Relaxed structures: P-31m CdAs2O6(10-11) on Fm-3m Rb2O(110)

2 cells of CdAs2O6(10-11) on 2 of Rb2O(110), with [1-210] along [1-10]; the film is strained by +4.2% and −2.1% in the plane and −0.9% along its normal. The learned potential PET-MAD placed the film on the substrate, for up to three pairs of terminations. DFT then relaxed up to 6 Å on each side of the interface, with the rest of the substrate held and the rest of the film rigid, and the same atoms of each slab alone.

The interface (24 As, 12 Cd, 88 O and 32 Rb atoms), relaxed in r2SCAN+rVV10:
156
Lattice="4.7417 0 0 0 13.4116 0 0 0 50.4" pbc="T T F"
Rb 0.004 1.752 6.606
Rb 4.738 4.96 6.607
Rb 0.004 8.457 6.606
Rb 4.738 11.666 6.607
O 2.362 3.351 6.971
O 2.362 10.057 6.971
O 4.736 0 8.919
O 4.736 6.706 8.919
Rb 2.371 1.66 9.107
Rb 2.368 5.045 9.102
Rb 2.371 8.366 9.107
Rb 2.368 11.751 9.102
Rb 0 1.676 11.481
O 2.371 3.353 11.481
Rb 0 5.029 11.481
Rb 0 8.382 11.481
O 2.371 10.059 11.481
Rb 0 11.735 11.481
O 0 0 13.852
Rb 2.371 1.676 13.852
Rb 2.371 5.029 13.852
O 0 6.706 13.852
Rb 2.371 8.382 13.852
Rb 2.371 11.735 13.852
Rb 0 1.676 16.223
O 2.371 3.353 16.223
Rb 0 5.029 16.223
Rb 0 8.382 16.223
O 2.371 10.059 16.223
Rb 0 11.735 16.223
O 0 0 18.594
Rb 2.371 1.676 18.594
Rb 2.371 5.029 18.594
O 0 6.706 18.594
Rb 2.371 8.382 18.594
Rb 2.371 11.735 18.594
O 2.302 3.493 20.769
Rb 4.698 11.682 20.924
Rb 4.727 1.644 20.983
Rb 4.672 4.975 21.028
Rb 0.003 8.42 21.004
O 2.351 9.89 20.992
O 4.721 13.345 22.968
Rb 2.23 3.367 23.381
Rb 2.256 11.836 23.381
O 4.225 5.219 24.116
Rb 2.564 7.509 24.073
Rb 3.805 0.951 25.12
O 0.579 3.273 25.571
As 4.654 4.897 25.719
O 1.449 5.811 25.851
O 2.981 9.49 25.912
O 4.127 11.81 26.036
O 3.833 6.446 26.505
O 1.775 12.496 26.589
As 2.689 10.942 26.737
O 3.315 4.169 26.811
Cd 0.044 8.401 27.1
Cd 1.572 2.661 27.35
As 2.414 5.653 27.418
O 1.126 10.389 27.492
As 0.297 12.053 27.574
O 4.461 0.359 27.858
O 1.872 7.324 27.942
O 1.117 4.674 28.107
O 3.552 11.125 28.257
O 1.733 1.457 29.09
O 3.241 5.762 29.121
O 4.041 8.314 29.147
O 0.886 12.29 29.293
As 0.222 0.571 29.623
As 2.573 7.365 29.64
O 4.098 2.2 29.832
O 1.708 8.956 29.953
Cd 0.212 4.572 30.144
Cd 2.594 11.148 30.262
O 1.104 6.703 30.475
O 3.484 13.374 30.456
As 2.619 1.582 30.714
As 0.223 8.299 30.729
O 2.001 3.28 31.051
O 4.364 9.999 31.094
O 1.112 0.68 31.246
O 3.483 7.386 31.246
O 4.089 4.347 32.256
O 1.718 11.053 32.256
O 3.203 1.752 32.436
O 0.832 8.458 32.436
As 2.593 3.457 32.791
As 0.222 10.163 32.791
O 1.718 5.071 33.031
O 4.089 11.777 33.031
Cd 0.23 0.587 33.326
Cd 2.601 7.293 33.326
O 1.112 2.814 33.625
O 3.482 9.52 33.625
As 0.237 4.427 33.864
As 2.607 11.133 33.864
O 4.372 6.131 34.217
O 2.001 12.837 34.217
O 3.483 3.532 34.396
O 1.112 10.238 34.396
O 4.089 0.493 35.406
O 1.718 7.199 35.406
O 0.832 4.604 35.586
O 3.203 11.31 35.586
As 0.222 6.309 35.941
As 2.593 13.014 35.941
O 1.718 1.217 36.181
O 4.089 7.923 36.181
Cd 2.601 3.439 36.476
Cd 0.23 10.145 36.476
O 3.482 5.666 36.775
O 1.112 12.372 36.775
As 0.237 0.573 37.014
As 2.607 7.278 37.014
O 4.372 2.277 37.367
O 2.001 8.983 37.367
O 1.112 6.383 37.546
O 3.483 13.089 37.546
O 1.718 3.345 38.556
O 4.089 10.05 38.556
O 0.832 0.75 38.737
O 3.203 7.456 38.737
As 0.224 2.45 39.093
As 2.595 9.156 39.093
O 4.088 4.053 39.351
O 1.718 10.758 39.351
Cd 0.239 6.261 39.576
Cd 2.61 12.967 39.576
O 3.48 1.802 39.913
O 1.109 8.508 39.913
As 2.609 3.4 40.181
As 0.238 10.105 40.181
O 1.937 5.061 40.561
O 4.308 11.767 40.561
O 1.117 2.495 40.697
O 3.488 9.2 40.697
O 4.005 6.194 41.565
O 1.634 12.899 41.565
O 3.199 3.562 41.925
O 0.828 10.268 41.925
As 2.54 5.264 42.29
As 0.169 11.97 42.29
O 4.069 0.22 42.437
O 1.698 6.926 42.437
Cd 0.311 2.319 42.778
Cd 2.682 9.025 42.778
O 1.034 4.747 43.137
As 0.095 6.406 43.105
O 3.405 11.453 43.137
As 2.466 13.111 43.105
O 2.084 1.229 43.719
O 4.455 7.935 43.719
O 3.467 5.451 43.808
O 1.097 12.157 43.808

The strained slab of P-31m CdAs2O6(10-11) alone (24 As, 12 Cd and 72 O atoms), relaxed in r2SCAN+rVV10:
108
Lattice="4.7417 0 0 0 13.4116 0 0 0 32" pbc="T T F"
O 1.701 5.293 7.099
O 4.062 12.002 7.106
O 0.699 2.816 7.196
O 3.061 9.521 7.202
As 0.331 4.348 7.809
O 4.126 6.002 7.763
As 2.695 11.054 7.813
O 1.76 12.717 7.766
Cd 2.485 1.733 8.126
Cd 0.106 8.434 8.13
O 3.47 3.838 8.485
O 1.094 10.535 8.491
As 2.622 5.495 8.615
As 0.255 12.199 8.613
O 4.348 0.496 8.969
O 1.97 7.201 8.972
O 3.532 11.276 9.349
O 1.159 4.567 9.351
O 1.68 1.579 10.203
O 4.045 8.284 10.208
O 3.225 5.711 10.343
O 0.859 12.418 10.341
As 0.19 0.669 10.716
As 2.555 7.374 10.718
O 4.055 2.263 10.982
O 1.685 8.971 10.985
Cd 0.177 4.511 11.329
Cd 2.55 11.219 11.329
O 3.453 0.023 11.546
O 1.077 6.725 11.547
As 2.573 1.619 11.808
As 0.203 8.324 11.809
O 1.967 3.324 12.174
O 4.339 10.03 12.173
O 1.08 0.718 12.343
O 3.451 7.424 12.343
O 4.056 4.385 13.353
O 1.685 11.09 13.353
O 3.17 1.79 13.534
O 0.799 8.496 13.534
As 2.561 3.494 13.888
As 0.19 10.2 13.888
O 1.685 5.109 14.129
O 4.056 11.814 14.129
Cd 0.197 0.625 14.423
Cd 2.568 7.331 14.423
O 1.079 2.852 14.722
O 3.45 9.557 14.722
As 0.204 4.464 14.961
As 2.575 11.17 14.961
O 4.339 6.169 15.315
O 1.968 12.875 15.315
O 3.451 3.569 15.493
O 1.08 10.275 15.493
O 4.056 0.53 16.504
O 1.685 7.236 16.504
O 0.799 4.641 16.684
O 3.17 11.347 16.684
As 0.19 6.346 17.038
As 2.561 13.052 17.038
O 1.685 1.254 17.279
O 4.056 7.96 17.279
Cd 2.568 3.477 17.573
Cd 0.197 10.182 17.573
O 3.45 5.703 17.873
O 1.079 12.409 17.873
As 0.204 0.61 18.112
As 2.575 7.316 18.112
O 4.339 2.315 18.465
O 1.968 9.021 18.465
O 1.08 6.421 18.644
O 3.451 13.127 18.644
O 1.685 3.382 19.654
O 4.056 10.088 19.654
O 0.799 0.787 19.834
O 3.17 7.493 19.834
As 0.191 2.488 20.19
As 2.562 9.194 20.19
O 4.056 4.09 20.449
O 1.685 10.796 20.449
Cd 0.206 6.298 20.674
Cd 2.577 13.004 20.674
O 3.447 1.839 21.01
O 1.077 8.545 21.01
As 2.576 3.437 21.279
As 0.205 10.143 21.279
O 1.904 5.099 21.658
O 4.275 11.804 21.658
O 1.085 2.532 21.795
O 3.455 9.238 21.795
O 3.973 6.231 22.662
O 1.602 12.937 22.662
O 3.167 3.6 23.022
O 0.796 10.306 23.022
As 2.507 5.302 23.388
As 0.137 12.008 23.388
O 4.036 0.258 23.535
O 1.665 6.964 23.535
Cd 0.278 2.357 23.876
Cd 2.649 9.063 23.876
O 1.001 4.785 24.234
As 0.062 6.443 24.203
O 3.372 11.491 24.234
As 2.433 13.149 24.203
O 2.051 1.267 24.817
O 4.422 7.973 24.817
O 3.435 5.489 24.906
O 1.064 12.194 24.906
